Relaxed structures: P21 Te2O5(001) on P63/mmc MoS2(0001)

2 cells of Te2O5(001) on 6 of MoS2(0001), with [100] along [1-100]; the film is strained by +2.4% and +1.7% in the plane and −3.1% along its normal. The learned potential PET-MAD placed the film on the substrate, for up to three pairs of terminations. DFT then relaxed up to 6 Å on each side of the interface, with the rest of the substrate held and the rest of the film rigid, and the same atoms of each slab alone.

The strained slab of P21 Te2O5(001) alone (60 O and 24 Te atoms), relaxed in r2SCAN+rVV10:
84
Lattice="0 5.4989 0 -9.5243 0 0 0 0 35.84" pbc="T T F"
O -8.819 0.405 6.674
O -4.05 0.403 6.669
Te -7.319 5.409 7.495
Te -2.552 5.406 7.494
O -7.982 4.03 8.721
O -3.221 4.029 8.721
O -7.357 1.317 8.838
O -2.594 1.316 8.837
O -5.319 5.428 9.71
O -0.557 5.427 9.709
O -5.299 2.691 9.76
O -0.537 2.691 9.76
Te -8.864 4.047 10.395
Te -4.101 4.047 10.394
Te -6.453 1.321 10.53
Te -1.691 1.321 10.529
O -7.683 2.701 11.165
O -2.921 2.7 11.165
O -7.729 5.441 11.198
O -2.967 5.441 11.199
O -5.053 4.137 12.051
O -0.291 4.137 12.051
O -5.621 1.321 12.207
O -0.86 1.32 12.206
Te -9.395 5.422 13.412
Te -4.633 5.422 13.412
O -6.361 5.137 14.195
O -1.599 5.137 14.195
O -8.742 3.693 14.287
O -3.98 3.693 14.287
Te -7.014 3.41 15.069
Te -2.252 3.41 15.069
O -8.004 1.948 16.217
O -3.242 1.948 16.217
O -7.597 4.637 16.431
O -2.835 4.637 16.431
O -5.446 0.622 17.209
O -0.684 0.622 17.209
O -5.438 3.377 17.159
O -0.676 3.377 17.159
Te -8.946 1.953 17.821
Te -4.184 1.953 17.821
Te -6.566 4.753 18.047
Te -1.804 4.753 18.047
O -7.824 0.589 18.657
O -3.062 0.589 18.657
O -7.815 3.324 18.715
O -3.053 3.324 18.715
O -5.213 2.079 19.436
O -0.451 2.079 19.436
O -5.631 4.757 19.654
O -0.869 4.757 19.654
Te -9.395 3.304 20.799
Te -4.633 3.304 20.799
O -6.361 3.019 21.582
O -1.599 3.019 21.582
O -8.742 1.576 21.674
O -3.98 1.576 21.674
Te -7.014 1.292 22.456
Te -2.252 1.292 22.456
O -8.004 5.329 23.604
O -3.242 5.329 23.604
O -7.454 2.551 23.838
O -2.692 2.551 23.838
O -5.334 1.234 24.65
O -0.572 1.234 24.65
O -5.305 3.972 24.681
O -0.543 3.972 24.681
Te -8.819 5.343 25.306
Te -4.057 5.343 25.306
Te -6.463 2.621 25.484
Te -1.701 2.621 25.484
O -7.679 3.971 26.117
O -2.917 3.971 26.117
O -7.69 1.232 26.16
O -2.928 1.232 26.16
O -4.985 5.349 27
O -0.223 5.349 27
O -5.603 2.65 27.179
O -0.841 2.65 27.179
Te -4.836 1.255 28.353
Te -0.074 1.255 28.353
O -6.293 0.776 29.281
O -1.531 0.776 29.281
